Relaxed structures from a DFT study of W at the coincidence interface of Mo(110) with Al-terminated α-Al2O3(0001)

They can include metastable forms and reference structures, such as a clean host or a free molecule. Learned potentials proposed many of the starting structures, and made any amorphous part.

A periodic cell (Al32Mo70O48W), relaxed in r2SCAN with the first 27 atoms held:
151
Lattice="6.3667 5.1451 0 -5.4572 7.7176 0 0.1768 0.0924 24.0714" pbc="T T T"
O 5.239 6.445 20.442
O 1.099 3.025 20.467
O 3.167 4.872 20.519
O 0.704 5.77 20.513
O -1.648 6.896 20.548
O 0.429 8.667 20.546
O -2.083 9.647 20.523
O 0.149 11.355 20.457
O -1.373 4.248 20.568
O 2.981 7.551 20.59
O -4.165 8.044 20.561
O 2.474 10.257 20.609
Al -0.515 2.808 21.089
Al 4.003 3.462 21.083
Al -3.272 6.664 21.111
Al 1.34 7.282 21.09
Mo -1.256 5.036 23.339
Mo 3.264 7.663 23.337
Mo 2.335 2.534 23.378
Mo 1.412 5.126 23.393
Mo -4.881 7.73 23.399
Mo 2.358 10.253 23.37
Mo 4.191 5.142 23.454
Mo -2.11 7.685 23.47
Mo -0.348 10.283 23.501
Mo 0.545 7.733 23.584
Mo -0.367 2.527 23.663
Mo 1.319 1.108 1.511
Mo -2.366 3.707 1.493
Mo 0.407 3.72 1.543
Mo 3.096 3.692 1.48
Mo -3.236 6.267 1.468
Mo -0.528 6.251 1.52
Mo 2.209 6.279 1.493
Mo 1.328 8.845 1.534
Mo -1.445 8.861 1.54
Mo 0.408 11.415 1.488
Mo 4.91 6.239 1.56
Mo -0.494 2.367 3.742
Mo 2.231 2.365 3.749
Mo -1.409 4.938 3.73
Mo 1.328 4.935 3.738
Mo 4.052 4.934 3.736
Mo -5.034 7.51 3.741
Mo -2.315 7.508 3.744
Mo 0.413 7.508 3.742
Mo -0.501 10.087 3.739
Mo 2.233 10.088 3.737
Mo 3.139 7.513 3.75
Mo -2.292 3.593 5.959
Mo 0.435 3.599 5.968
Mo 3.166 3.609 5.974
Mo -3.203 6.171 5.954
Mo -0.466 6.179 5.957
Mo 2.249 6.168 5.962
Mo 4.974 6.166 5.965
Mo 1.337 8.747 5.972
Mo -4.124 8.751 5.961
Mo -1.394 8.759 5.97
Mo 0.43 11.319 5.967
Mo 2.251 9.979 8.14
Mo -0.464 2.263 8.194
Mo 2.279 2.278 8.231
Mo -1.35 4.84 8.167
Mo 1.377 4.846 8.202
Mo 4.074 4.833 8.172
Mo -5.016 7.418 8.177
Mo -2.259 7.435 8.151
Mo 0.452 7.425 8.163
Mo 3.177 7.405 8.175
Mo -0.471 10.005 8.196
Mo -3.123 6.11 10.26
Mo -2.308 3.519 10.359
Mo 0.471 3.493 10.427
Mo 4.972 6.032 10.41
Mo -0.407 6.079 10.417
Mo 2.239 6.08 10.386
Mo -4.125 8.568 10.412
Mo -1.324 8.671 10.42
Mo 1.385 8.694 10.396
Mo 0.453 11.185 10.426
Mo 3.145 3.497 10.519
Mo -0.513 2.158 12.326
Mo -1.362 4.692 12.417
Mo 2.105 1.939 12.497
W -2.112 7.336 12.513
Mo 2.51 10.43 12.458
Al 2.94 7.637 12.734
Al 0.057 8.901 12.862
Al 0.123 11.927 12.982
Al 1.629 4.766 13.109
O -0.311 7.373 13.841
O 1.747 8.858 13.799
O 2.255 6.323 13.894
O 4.39 7.762 13.884
O 2.445 3.41 14.013
O 0.006 4.601 14.033
O -2.287 5.776 13.995
O -0.417 10.268 13.961
O 1.6 11.572 14.022
O 0.504 1.871 14.059
O 4.546 5.094 14.073
O -2.77 8.398 14.111
Al 1.203 7.455 14.946
Al -0.553 3.019 15.025
Al 3.94 3.627 14.996
Al -3.353 6.882 15.058
Al 3.756 6.313 15.235
Al -0.879 5.742 15.322
Al 0.949 10.254 15.35
Al 1.851 1.871 15.382
O -1.422 4.18 16.128
O 0.703 6.089 16.139
O 2.696 7.636 16.124
O 0.428 8.658 16.131
O 0.864 3.166 16.242
O 3.136 4.812 16.159
O 5.27 6.739 16.184
O -1.872 7 16.222
O -4.147 8.012 16.211
O -2.014 9.929 16.189
O 2.537 10.548 16.182
O -0.048 11.491 16.238
Al 1.586 4.683 17.073
Al 6.095 5.314 17.073
Al -1.152 8.519 17.077
Al 3.396 9.139 17.06
Al -0.457 2.883 17.626
Al 4.079 3.521 17.605
Al -3.207 6.738 17.64
Al 1.345 7.4 17.572
O 4.738 5.07 18.342
O 0.39 1.466 18.352
O 2.461 3.424 18.361
O 0.195 4.447 18.351
O -2.357 5.337 18.402
O 2.202 6.012 18.355
O -0.273 7.266 18.366
O 4.277 7.934 18.371
O -2.536 8.275 18.38
O 2.024 8.914 18.373
O -0.534 9.814 18.363
O 1.549 11.743 18.393
Al 1.9 1.772 19.415
Al -0.8 5.66 19.427
Al 3.749 6.302 19.401
Al 0.996 10.121 19.427
Al 1.644 4.528 19.646
Al 6.16 5.152 19.653
Al -1.105 8.393 19.683
Al 3.469 9.059 19.689

A periodic cell (Al32Mo69O48W), relaxed in r2SCAN with the first 27 atoms held:
150
Lattice="6.3667 5.1451 0 -5.4572 7.7176 0 0.1768 0.0924 24.0714" pbc="T T T"
O 5.239 6.445 20.442
O 1.099 3.025 20.467
O 3.167 4.872 20.519
O 0.704 5.77 20.513
O -1.648 6.896 20.548
O 0.429 8.667 20.546
O -2.083 9.647 20.523
O 0.149 11.355 20.457
O -1.373 4.248 20.568
O 2.981 7.551 20.59
O -4.165 8.044 20.561
O 2.474 10.257 20.609
Al -0.515 2.808 21.089
Al 4.003 3.462 21.083
Al -3.272 6.664 21.111
Al 1.34 7.282 21.09
Mo -1.256 5.036 23.339
Mo 3.264 7.663 23.337
Mo 2.335 2.534 23.378
Mo 1.412 5.126 23.393
Mo -4.881 7.73 23.399
Mo 2.358 10.253 23.37
Mo 4.191 5.142 23.454
Mo -2.11 7.685 23.47
Mo -0.348 10.283 23.501
Mo 0.545 7.733 23.584
Mo -0.367 2.527 23.663
Mo 1.309 1.151 1.519
Mo 3.084 3.737 1.486
Mo -2.376 3.753 1.499
Mo 0.389 3.765 1.544
Mo -3.25 6.309 1.478
Mo -0.541 6.298 1.53
Mo 2.196 6.321 1.503
Mo -1.458 8.906 1.544
Mo 1.313 8.888 1.539
Mo 0.394 11.458 1.493
Mo 4.893 6.288 1.57
Mo -1.451 5.023 3.749
Mo -0.532 2.455 3.757
Mo 2.195 2.452 3.76
Mo 1.287 5.022 3.752
Mo 4.016 5.021 3.751
Mo -5.073 7.597 3.758
Mo -2.351 7.594 3.761
Mo 0.377 7.597 3.76
Mo 3.102 7.606 3.766
Mo -0.537 10.176 3.753
Mo 2.195 10.176 3.754
Mo 1.278 1.164 5.976
Mo -2.352 3.738 5.985
Mo 0.377 3.742 5.983
Mo 3.114 3.745 5.994
Mo -3.26 6.313 5.982
Mo -0.525 6.319 5.982
Mo 2.198 6.31 5.979
Mo 4.915 6.305 5.985
Mo -1.45 8.888 5.984
Mo 1.279 8.884 5.995
Mo 0.38 11.447 5.987
Mo -0.536 2.447 8.199
Mo 2.221 2.459 8.204
Mo -1.441 5.031 8.2
Mo 1.295 5.038 8.214
Mo 4.01 5.017 8.193
Mo -5.112 7.588 8.206
Mo -2.354 7.597 8.202
Mo 0.384 7.61 8.179
Mo 3.106 7.586 8.227
Mo -0.53 10.167 8.23
Mo 2.188 10.162 8.216
Mo 1.2 1.116 10.364
Mo -2.34 3.746 10.409
Mo 0.461 3.771 10.386
Mo -3.234 6.35 10.417
Mo 2.211 6.284 10.382
W -0.512 6.366 10.409
Mo 0.396 11.432 10.427
Mo 3.124 3.691 10.487
Mo 4.899 6.272 10.499
Mo -1.446 8.9 10.455
Mo 1.305 8.891 10.509
Mo 2.126 1.965 12.4
Mo -0.481 2.607 12.369
Mo -1.41 5.036 12.39
Mo 2.33 10.319 12.43
Al 2.973 7.676 12.856
Al 1.678 4.666 13.154
Al 6.062 5.109 13.154
Al -0.934 8.47 13.288
O 0.457 1.57 13.95
O 0.011 4.355 13.923
O 2.305 6.22 13.868
O 4.421 7.628 13.947
O 1.922 8.792 13.935
O 2.455 3.273 14.045
O -0.224 7.026 14.017
O -2.638 8.383 13.991
O 1.622 11.583 13.957
O 4.585 4.993 14.066
O -2.309 5.584 14.069
O -0.391 9.952 14.089
Al 4.075 3.501 14.925
Al -3.248 6.828 14.945
Al 1.275 7.359 14.968
Al -0.559 2.893 15.066
Al 3.789 6.198 15.25
Al 1.945 1.799 15.345
Al -0.848 5.689 15.29
Al 1.014 10.103 15.287
O 3.188 4.687 16.144
O 0.755 5.951 16.14
O -4.095 7.946 16.131
O 0.896 3.055 16.191
O -1.363 4.092 16.16
O 5.305 6.636 16.188
O -1.836 6.949 16.217
O 2.75 7.52 16.158
O 0.496 8.532 16.195
O -1.97 9.849 16.21
O 2.564 10.494 16.178
O 0.023 11.399 16.212
Al 3.415 9.085 17.042
Al 1.619 4.595 17.053
Al 6.154 5.222 17.053
Al -1.116 8.454 17.089
Al -0.447 2.838 17.625
Al 4.099 3.474 17.555
Al -3.183 6.683 17.581
Al 1.364 7.347 17.57
O 0.414 1.424 18.341
O 0.218 4.394 18.347
O 4.762 5.026 18.328
O 2.48 3.381 18.355
O -2.34 5.301 18.398
O 2.222 5.959 18.361
O -0.253 7.216 18.383
O 4.294 7.891 18.38
O -2.523 8.231 18.376
O 2.045 8.875 18.381
O -0.518 9.778 18.371
O 1.577 11.72 18.381
Al 1.913 1.763 19.395
Al -0.792 5.646 19.411
Al 3.761 6.284 19.383
Al 1.003 10.111 19.412
Al 1.651 4.523 19.629
Al 6.167 5.148 19.635
Al -1.103 8.386 19.676
Al 3.473 9.05 19.675

A slab (Al32Mo69O48W), relaxed in r2SCAN with the first 27 atoms held:
150
Lattice="6.3667 5.1451 0 -5.4572 7.7176 0 0 0 35.6" pbc="T T F"
O 1.099 3.025 13.116
O 5.239 6.445 13.091
O 0.149 11.355 13.106
O -1.373 4.248 13.217
O 3.167 4.872 13.168
O 0.704 5.77 13.162
O -1.648 6.896 13.197
O 2.981 7.551 13.239
O -4.165 8.044 13.21
O 0.429 8.667 13.195
O -2.083 9.647 13.171
O 2.474 10.257 13.258
Al -0.515 2.808 13.738
Al 4.003 3.462 13.732
Al 1.34 7.282 13.739
Al -3.272 6.664 13.76
Mo 2.335 2.534 16.026
Mo -1.256 5.036 15.988
Mo 1.412 5.126 16.042
Mo -4.881 7.73 16.048
Mo 3.264 7.663 15.986
Mo 2.358 10.253 16.019
Mo 4.191 5.142 16.103
Mo -2.11 7.685 16.119
Mo 0.545 7.733 16.233
Mo -0.348 10.283 16.15
Mo -0.367 2.527 16.312
Al 1.685 4.624 6.51
Al 6.235 5.263 6.5
Al -1.048 8.481 6.504
Al 3.499 9.127 6.513
O 2.569 3.195 6.646
O 0.497 1.674 6.664
O 0.028 4.401 6.686
O 4.578 5.042 6.676
O -2.232 5.534 6.676
O 2.314 6.181 6.669
O -0.164 7.057 6.665
O 4.385 7.702 6.653
O -2.702 8.254 6.683
O 1.844 8.899 6.694
O -0.41 10.032 6.67
O 1.659 11.553 6.659
Al 4.071 3.538 7.548
Al -0.478 2.894 7.553
Al -3.207 6.753 7.563
Al 1.34 7.395 7.566
Al 1.954 1.799 7.814
Al -0.776 5.657 7.825
Al 3.773 6.303 7.813
Al 1.044 10.157 7.826
O 0.932 3.06 8.835
O -1.36 4.055 8.811
O 3.187 4.698 8.789
O 0.764 5.971 8.831
O 5.309 6.617 8.82
O -4.088 7.906 8.801
O 0.462 8.55 8.822
O -1.965 9.823 8.826
O 2.582 10.464 8.843
O 0.022 11.415 8.839
O -1.801 6.912 8.856
O 2.75 7.563 8.853
Al 1.613 4.587 9.694
Al 6.155 5.234 9.693
Al -1.126 8.442 9.715
Al 3.43 9.084 9.72
Al -0.458 2.836 10.157
Al 4.092 3.468 10.153
Al -3.196 6.685 10.169
Al 1.35 7.338 10.168
O 0.399 1.43 10.992
O 2.493 3.373 11.015
O 0.218 4.381 11.002
O 4.761 5.015 10.982
O 2.218 5.961 11.027
O -0.249 7.217 11.05
O 4.309 7.889 11.043
O -2.524 8.224 11.027
O -0.529 9.782 11.023
O 1.581 11.708 11.044
O -2.349 5.306 11.06
O 2.038 8.868 11.052
Al 1.915 1.779 11.99
Al -0.788 5.644 12.014
Al 3.77 6.29 11.987
Al 1.005 10.122 12.015
Al 1.652 4.527 12.254
Al 6.171 5.154 12.259
Al -1.102 8.386 12.297
Al 3.473 9.05 12.307
Mo 1.487 1.244 18.243
Mo -2.199 3.846 18.224
Mo 3.263 3.832 18.205
Mo -3.074 6.402 18.2
Mo 2.374 6.411 18.225
Mo 0.57 11.55 18.218
Mo 0.565 3.855 18.264
Mo -0.364 6.394 18.252
Mo 5.074 6.382 18.287
Mo -1.282 9 18.266
Mo 1.493 8.981 18.256
Mo -0.353 2.548 20.479
Mo 2.375 2.546 20.485
Mo -1.272 5.119 20.467
Mo 1.465 5.116 20.474
Mo 4.192 5.116 20.476
Mo -4.894 7.691 20.48
Mo -2.171 7.689 20.485
Mo 0.556 7.691 20.484
Mo 3.281 7.697 20.485
Mo -0.356 10.269 20.466
Mo 2.374 10.271 20.476
Mo 1.458 1.255 22.703
Mo -2.173 3.828 22.701
Mo 0.555 3.838 22.703
Mo 3.295 3.833 22.709
Mo -3.076 6.409 22.703
Mo -0.348 6.411 22.703
Mo 2.373 6.402 22.698
Mo 5.1 6.398 22.707
Mo -1.275 8.983 22.715
Mo 1.456 8.98 22.715
Mo 0.567 11.543 22.712
Mo -0.346 2.548 24.927
Mo 2.37 2.552 24.944
Mo -1.268 5.117 24.927
Mo 1.481 5.143 24.94
Mo 4.198 5.114 24.905
Mo -4.911 7.677 24.934
Mo -2.16 7.707 24.934
Mo 0.552 7.694 24.905
W 3.273 7.67 24.938
Mo 2.383 10.261 24.94
Mo -0.353 10.265 24.967
Mo 3.267 3.816 27.147
Mo -0.387 6.398 27.123
Mo 2.376 6.406 27.081
Mo 5.138 6.416 27.121
Mo -1.26 8.96 27.129
Mo 1.491 8.989 27.145
Mo 0.556 11.566 27.126
Mo 1.494 1.258 27.187
Mo -2.169 3.811 27.174
Mo 0.561 3.857 27.176
Mo -3.106 6.406 27.187
Mo 2.503 10.24 29.049
Mo -0.301 2.607 29.096
Mo 2.254 2.569 29.052
Mo -1.307 5.063 29.097

A slab (Al32Mo69O48W), relaxed in r2SCAN with the first 27 atoms held:
150
Lattice="6.3667 5.1451 0 -5.4572 7.7176 0 0 0 35.6" pbc="T T F"
O 1.099 3.025 13.116
O 5.239 6.445 13.091
O 0.149 11.355 13.106
O -1.373 4.248 13.217
O 3.167 4.872 13.168
O 0.704 5.77 13.162
O -1.648 6.896 13.197
O 2.981 7.551 13.239
O -4.165 8.044 13.21
O 0.429 8.667 13.195
O -2.083 9.647 13.171
O 2.474 10.257 13.258
Al -0.515 2.808 13.738
Al 4.003 3.462 13.732
Al 1.34 7.282 13.739
Al -3.272 6.664 13.76
Mo 2.335 2.534 16.026
Mo -1.256 5.036 15.988
Mo 1.412 5.126 16.042
Mo -4.881 7.73 16.048
Mo 3.264 7.663 15.986
Mo 2.358 10.253 16.019
Mo 4.191 5.142 16.103
Mo -2.11 7.685 16.119
Mo 0.545 7.733 16.233
Mo -0.348 10.283 16.15
Mo -0.367 2.527 16.312
Al 1.685 4.624 6.51
Al 6.235 5.263 6.5
Al -1.047 8.481 6.504
Al 3.499 9.127 6.513
O 2.569 3.195 6.646
O 0.497 1.674 6.664
O 0.028 4.401 6.686
O 4.578 5.042 6.676
O -2.232 5.534 6.677
O 2.314 6.181 6.669
O -0.164 7.057 6.665
O 4.385 7.702 6.653
O -2.702 8.254 6.683
O 1.844 8.899 6.694
O -0.41 10.032 6.669
O 1.659 11.553 6.659
Al 4.071 3.538 7.548
Al -0.478 2.894 7.553
Al -3.207 6.753 7.562
Al 1.34 7.395 7.565
Al 1.954 1.799 7.814
Al -0.776 5.657 7.825
Al 3.773 6.303 7.813
Al 1.044 10.157 7.826
O 0.932 3.06 8.835
O -1.36 4.055 8.811
O 3.187 4.698 8.788
O 0.764 5.971 8.831
O 5.309 6.617 8.82
O -4.088 7.906 8.801
O 0.461 8.55 8.822
O -1.965 9.823 8.825
O 2.582 10.464 8.843
O 0.022 11.415 8.839
O -1.801 6.913 8.855
O 2.75 7.563 8.853
Al 1.613 4.587 9.694
Al 6.155 5.235 9.693
Al -1.127 8.442 9.714
Al 3.43 9.084 9.72
Al -0.458 2.836 10.157
Al 4.092 3.468 10.152
Al -3.196 6.685 10.169
Al 1.35 7.338 10.168
O 0.399 1.43 10.992
O 2.493 3.373 11.015
O 0.218 4.381 11.002
O 4.761 5.015 10.982
O 2.218 5.96 11.027
O -0.249 7.217 11.049
O 4.309 7.889 11.043
O -2.524 8.224 11.027
O -0.529 9.782 11.023
O 1.581 11.708 11.044
O -2.35 5.306 11.06
O 2.038 8.868 11.052
Al 1.915 1.78 11.989
Al -0.788 5.644 12.014
Al 3.77 6.29 11.987
Al 1.005 10.122 12.015
Al 1.652 4.527 12.254
Al 6.171 5.154 12.259
Al -1.101 8.386 12.297
Al 3.473 9.05 12.307
Mo 1.487 1.243 18.243
Mo -2.199 3.846 18.224
Mo 3.262 3.831 18.205
Mo -3.074 6.402 18.2
Mo 2.373 6.41 18.225
Mo 0.569 11.549 18.218
Mo 0.565 3.855 18.264
Mo -0.364 6.393 18.251
Mo 5.073 6.382 18.287
Mo -1.282 9 18.266
Mo 1.493 8.98 18.256
Mo -0.353 2.547 20.478
Mo 2.374 2.545 20.484
Mo -1.274 5.118 20.468
Mo 1.465 5.116 20.474
Mo 4.192 5.115 20.476
Mo -4.895 7.69 20.479
Mo -2.172 7.688 20.485
Mo 0.555 7.691 20.484
Mo 3.281 7.697 20.486
Mo -0.357 10.269 20.466
Mo 2.373 10.27 20.477
Mo 1.457 1.253 22.701
Mo -2.174 3.828 22.701
Mo 0.553 3.837 22.702
Mo 3.293 3.833 22.71
Mo -3.076 6.407 22.704
Mo -0.347 6.411 22.704
Mo 2.375 6.404 22.697
Mo 5.1 6.398 22.706
Mo -1.276 8.983 22.716
Mo 1.455 8.98 22.713
Mo 0.566 11.542 22.712
Mo -0.35 2.544 24.921
Mo 2.367 2.551 24.945
Mo -1.269 5.118 24.927
Mo 1.478 5.139 24.939
Mo 4.197 5.112 24.905
Mo -4.911 7.673 24.933
Mo -2.161 7.706 24.933
Mo 0.552 7.695 24.905
Mo 3.268 7.667 24.94
Mo 2.382 10.259 24.94
Mo -0.354 10.264 24.966
Mo 3.269 3.82 27.147
Mo -0.387 6.402 27.122
Mo 2.37 6.4 27.074
Mo 5.141 6.416 27.121
Mo -1.262 8.96 27.128
Mo 1.486 8.99 27.149
Mo 0.558 11.562 27.125
Mo 1.489 1.257 27.183
Mo -2.176 3.803 27.168
W 0.559 3.858 27.162
Mo -3.108 6.404 27.19
Mo 2.499 10.242 29.05
Mo -0.318 2.588 29.111
Mo 2.228 2.591 29.052
Mo -1.298 5.042 29.091

A slab (Al32Mo69O48W), relaxed in r2SCAN with the first 27 atoms held:
150
Lattice="6.3667 5.1451 0 -5.4572 7.7176 0 0 0 35.6" pbc="T T F"
O 1.099 3.025 13.116
O 5.239 6.445 13.091
O 0.149 11.355 13.106
O -1.373 4.248 13.217
O 3.167 4.872 13.168
O 0.704 5.77 13.162
O -1.648 6.896 13.197
O 2.981 7.551 13.239
O -4.165 8.044 13.21
O 0.429 8.667 13.195
O -2.083 9.647 13.171
O 2.474 10.257 13.258
Al -0.515 2.808 13.738
Al 4.003 3.462 13.732
Al 1.34 7.282 13.739
Al -3.272 6.664 13.76
Mo 2.335 2.534 16.026
Mo -1.256 5.036 15.988
Mo 1.412 5.126 16.042
Mo -4.881 7.73 16.048
Mo 3.264 7.663 15.986
Mo 2.358 10.253 16.019
Mo 4.191 5.142 16.103
Mo -2.11 7.685 16.119
Mo 0.545 7.733 16.233
Mo -0.348 10.283 16.15
Mo -0.367 2.527 16.312
Al 1.685 4.624 6.51
Al 6.235 5.263 6.5
Al -1.048 8.481 6.504
Al 3.499 9.127 6.514
O 2.569 3.195 6.646
O 0.497 1.675 6.664
O 0.028 4.401 6.686
O 4.578 5.042 6.675
O -2.232 5.535 6.676
O 2.314 6.181 6.669
O -0.164 7.057 6.665
O 4.385 7.702 6.652
O -2.702 8.254 6.683
O 1.844 8.899 6.694
O -0.41 10.033 6.669
O 1.659 11.553 6.659
Al 4.071 3.538 7.548
Al -0.478 2.894 7.553
Al -3.207 6.753 7.563
Al 1.34 7.395 7.566
Al 1.954 1.799 7.814
Al -0.776 5.657 7.825
Al 3.773 6.303 7.813
Al 1.044 10.157 7.826
O 0.932 3.06 8.835
O -1.36 4.055 8.811
O 3.187 4.698 8.788
O 0.764 5.971 8.831
O 5.309 6.617 8.82
O -4.088 7.906 8.801
O 0.462 8.55 8.822
O -1.965 9.823 8.826
O 2.582 10.464 8.843
O 0.022 11.415 8.839
O -1.801 6.913 8.855
O 2.75 7.563 8.853
Al 1.613 4.587 9.694
Al 6.155 5.235 9.693
Al -1.127 8.442 9.715
Al 3.43 9.084 9.72
Al -0.458 2.836 10.157
Al 4.092 3.468 10.153
Al -3.196 6.685 10.169
Al 1.35 7.338 10.168
O 0.399 1.43 10.992
O 2.493 3.373 11.015
O 0.218 4.382 11.002
O 4.761 5.015 10.982
O 2.218 5.961 11.027
O -0.249 7.217 11.05
O 4.309 7.889 11.043
O -2.524 8.224 11.027
O -0.529 9.782 11.023
O 1.581 11.708 11.044
O -2.349 5.306 11.06
O 2.038 8.868 11.052
Al 1.915 1.78 11.989
Al -0.788 5.644 12.014
Al 3.77 6.29 11.987
Al 1.005 10.122 12.015
Al 1.652 4.527 12.254
Al 6.171 5.154 12.259
Al -1.102 8.386 12.297
Al 3.473 9.05 12.308
Mo 1.485 1.243 18.242
Mo -2.201 3.846 18.224
Mo 3.26 3.832 18.205
Mo -3.076 6.402 18.2
Mo 2.371 6.41 18.225
Mo 0.568 11.55 18.218
Mo 0.563 3.855 18.264
Mo -0.366 6.393 18.251
Mo 5.072 6.382 18.287
Mo -1.284 9 18.266
Mo 1.491 8.98 18.256
Mo -0.357 2.548 20.478
Mo 2.371 2.546 20.485
Mo -1.277 5.118 20.468
Mo 1.461 5.117 20.475
Mo 4.188 5.117 20.477
Mo -4.898 7.691 20.48
Mo -2.176 7.689 20.485
Mo 0.552 7.691 20.484
Mo 3.277 7.697 20.486
Mo -0.361 10.27 20.466
Mo 2.369 10.271 20.476
Mo 1.452 1.256 22.703
Mo -2.179 3.829 22.701
Mo 0.549 3.838 22.703
Mo 3.289 3.835 22.71
Mo -3.082 6.409 22.703
Mo -0.353 6.413 22.702
Mo 2.368 6.404 22.7
Mo 5.094 6.399 22.707
Mo -1.281 8.984 22.715
Mo 1.45 8.982 22.713
Mo 0.561 11.544 22.713
Mo -0.355 2.546 24.926
Mo 2.362 2.553 24.944
Mo -1.275 5.119 24.922
Mo 1.474 5.141 24.939
Mo 4.191 5.116 24.906
Mo -4.918 7.676 24.934
Mo -2.167 7.708 24.933
Mo 0.546 7.696 24.902
Mo 3.265 7.671 24.94
Mo 2.374 10.259 24.94
Mo -0.36 10.267 24.967
Mo 3.257 3.82 27.147
W -0.389 6.402 27.114
Mo 2.365 6.408 27.076
Mo 5.133 6.414 27.122
Mo -1.267 8.961 27.131
Mo 0.546 11.567 27.122
Mo 1.486 1.261 27.187
Mo -2.18 3.811 27.176
Mo 0.55 3.857 27.17
Mo -3.112 6.405 27.183
Mo 1.477 8.987 27.154
Mo -0.311 2.604 29.095
Mo 2.241 2.574 29.053
Mo -1.326 5.053 29.106
Mo 2.492 10.246 29.053

A slab (Al32Mo69O48W), relaxed in r2SCAN with the first 27 atoms held:
150
Lattice="6.3667 5.1451 0 -5.4572 7.7176 0 0 0 35.6" pbc="T T F"
O 1.099 3.025 13.116
O 5.239 6.445 13.091
O 0.149 11.355 13.106
O -1.373 4.248 13.217
O 3.167 4.872 13.168
O 0.704 5.77 13.162
O -1.648 6.896 13.197
O 2.981 7.551 13.239
O -4.165 8.044 13.21
O 0.429 8.667 13.195
O -2.083 9.647 13.171
O 2.474 10.257 13.258
Al -0.515 2.808 13.738
Al 4.003 3.462 13.732
Al 1.34 7.282 13.739
Al -3.272 6.664 13.76
Mo 2.335 2.534 16.026
Mo -1.256 5.036 15.988
Mo 1.412 5.126 16.042
Mo -4.881 7.73 16.048
Mo 3.264 7.663 15.986
Mo 2.358 10.253 16.019
Mo 4.191 5.142 16.103
Mo -2.11 7.685 16.119
Mo 0.545 7.733 16.233
Mo -0.348 10.283 16.15
Mo -0.367 2.527 16.312
Al 1.684 4.624 6.51
Al 6.235 5.263 6.5
Al -1.048 8.481 6.503
Al 3.499 9.127 6.514
O 2.569 3.195 6.647
O 0.497 1.675 6.664
O 0.028 4.401 6.686
O 4.578 5.042 6.676
O -2.232 5.535 6.676
O 2.314 6.181 6.669
O -0.164 7.057 6.665
O 4.385 7.702 6.653
O -2.702 8.254 6.683
O 1.844 8.899 6.694
O -0.41 10.033 6.669
O 1.659 11.553 6.659
Al 4.071 3.538 7.548
Al -0.479 2.894 7.553
Al -3.207 6.753 7.563
Al 1.34 7.395 7.566
Al 1.954 1.799 7.814
Al -0.776 5.657 7.825
Al 3.773 6.303 7.813
Al 1.044 10.157 7.826
O 0.932 3.06 8.835
O -1.36 4.055 8.811
O 3.187 4.698 8.789
O 0.764 5.972 8.832
O 5.309 6.617 8.82
O -4.088 7.907 8.801
O 0.462 8.551 8.822
O -1.966 9.823 8.826
O 2.582 10.464 8.843
O 0.022 11.415 8.839
O -1.801 6.913 8.856
O 2.75 7.563 8.853
Al 1.613 4.587 9.694
Al 6.155 5.235 9.693
Al -1.127 8.442 9.715
Al 3.43 9.085 9.72
Al -0.458 2.836 10.157
Al 4.092 3.468 10.153
Al -3.196 6.685 10.169
Al 1.35 7.338 10.168
O 0.399 1.43 10.992
O 2.493 3.373 11.015
O 0.218 4.381 11.002
O 4.761 5.015 10.982
O 2.218 5.961 11.027
O -0.249 7.217 11.05
O 4.309 7.889 11.043
O -2.524 8.224 11.027
O -0.529 9.782 11.023
O 1.581 11.708 11.044
O -2.35 5.306 11.06
O 2.038 8.868 11.052
Al 1.915 1.78 11.989
Al -0.788 5.644 12.015
Al 3.77 6.29 11.987
Al 1.005 10.122 12.015
Al 1.652 4.527 12.254
Al 6.171 5.154 12.259
Al -1.102 8.386 12.297
Al 3.473 9.05 12.308
Mo 1.483 1.243 18.242
Mo -2.204 3.846 18.224
Mo 3.258 3.831 18.205
Mo -3.078 6.401 18.2
Mo 2.369 6.41 18.225
Mo 0.565 11.55 18.218
Mo 0.56 3.855 18.264
Mo -0.368 6.393 18.252
Mo 5.069 6.382 18.286
Mo -1.286 9 18.266
Mo 1.488 8.98 18.256
Mo -0.361 2.549 20.478
Mo 2.366 2.546 20.484
Mo -1.281 5.119 20.468
Mo 1.457 5.117 20.475
Mo 4.184 5.117 20.476
Mo -4.903 7.691 20.479
Mo -2.18 7.689 20.485
Mo 0.548 7.691 20.484
Mo 3.273 7.698 20.485
Mo -0.365 10.269 20.466
Mo 2.365 10.271 20.477
Mo 1.446 1.256 22.702
Mo -2.184 3.83 22.702
Mo 0.542 3.839 22.703
Mo 3.283 3.834 22.707
Mo -3.088 6.408 22.704
Mo -0.358 6.413 22.705
Mo 2.362 6.404 22.7
Mo 5.088 6.4 22.704
Mo -1.286 8.984 22.714
Mo 1.444 8.982 22.715
Mo 0.555 11.544 22.712
Mo -0.364 2.547 24.926
Mo 2.353 2.554 24.938
Mo -1.281 5.119 24.927
Mo 1.465 5.143 24.939
Mo 4.183 5.116 24.902
Mo -4.926 7.677 24.932
Mo -2.173 7.708 24.934
Mo 0.539 7.697 24.906
Mo 3.258 7.671 24.941
Mo 2.37 10.261 24.941
Mo -0.367 10.267 24.966
W 3.254 3.824 27.136
Mo -0.402 6.399 27.123
Mo 2.36 6.406 27.073
Mo 5.122 6.407 27.127
Mo -1.277 8.973 27.13
Mo 1.473 8.993 27.148
Mo 0.541 11.565 27.127
Mo 1.475 1.26 27.183
Mo -2.184 3.808 27.176
Mo 0.545 3.855 27.172
Mo -3.119 6.409 27.184
Mo 2.228 2.543 29.064
Mo -0.309 2.6 29.097
Mo -1.327 5.069 29.095
Mo 2.492 10.244 29.051
